Relaxed structures: MgCuPI

The amount of Te in MgCuPI was varied, by putting it in place of one P atom in cells of 32 and 16 atoms. In each cell the atoms and the lattice relaxed.

Te substituting for P in MgCuPI (Pmm2), 12.5% Te, relaxed in PBE (Quantum ESPRESSO):
{"group": "Fmm2", "cell": {"a": 15.126, "b": 17.525, "c": 13.019}, "sites": [["Cu", "8d", 0.1211, 0, 0.8858], ["Cu", "8d", 0.151, 0, 0.3934], ["Cu", "16e", 0.1259, 0.248, 0.3796], ["I", "16e", 0.1252, 0.1252, 0.5235], ["I", "16e", 0.1262, 0.1252, 0.025], ["Mg", "8c", 0, 0.1235, 0.6902], ["Mg", "8c", 0, 0.136, 0.1821], ["Mg", "16e", 0.2484, 0.1257, 0.6905], ["P", "4a", 0, 0, 0.785], ["P", "8b", 0.25, 0.25, 0.2831], ["P", "8c", 0, 0.2465, 0.7859], ["P", "8d", 0.2381, 0, 0.7806], ["Te", "4a", 0, 0, 0.2939]]}

Te substituting for P in MgCuPI (Pmm2), 25% Te, relaxed in PBE (Quantum ESPRESSO):
{"group": "Fmm2", "cell": {"a": 8.82, "b": 15.356, "c": 13.011}, "sites": [["Cu", "8c", 0, 0.1231, 0.1172], ["Cu", "8c", 0, 0.1503, 0.61], ["I", "16e", 0.2495, 0.1265, 0.4759], ["Mg", "8b", 0.25, 0.25, 0.309], ["Mg", "8d", 0.2308, 0, 0.3185], ["P", "4a", 0, 0, 0.2115], ["P", "8c", 0, 0.2392, 0.2208], ["Te", "4a", 0, 0, 0.7064]]}
